Relaxed structures from a DFT study of the gas-phase protolysis TiF4 + CH3OH → Ti(CH3O)F3 + HF

They can include metastable forms and fragments. Learned potentials proposed many of the starting structures.

A free molecule (1 C, 3 F, 3 H, 1 O and 1 Ti atoms, singlet), relaxed in ωB97X-D3(BJ):
9
pbc="F F F"
Ti 1.083 -0.844 0.639
C -1.163 0.912 -0.678
H -2.153 0.545 -0.366
H -1.058 1.97 -0.391
H -1.067 0.819 -1.771
O -0.159 0.152 -0.049
F 2.208 -1.336 -0.623
F 0.358 -2.278 1.361
F 1.95 0.06 1.877

The reactants' complex (1 C, 4 F, 4 H, 1 O and 1 Ti atoms, singlet), relaxed in ωB97X-D3(BJ):
11
pbc="F F F"
Ti 0.826 -1.3 0.297
F 1.199 -0.251 1.665
F -0.58 -2.378 0.299
F 2.086 -2.503 0.506
F 1.289 -0.633 -1.27
C -0.636 1.522 -0.249
H 0.15 1.884 0.426
H -0.291 1.597 -1.291
H -1.547 2.118 -0.098
O -0.879 0.153 0.11
H -1.618 -0.209 -0.394
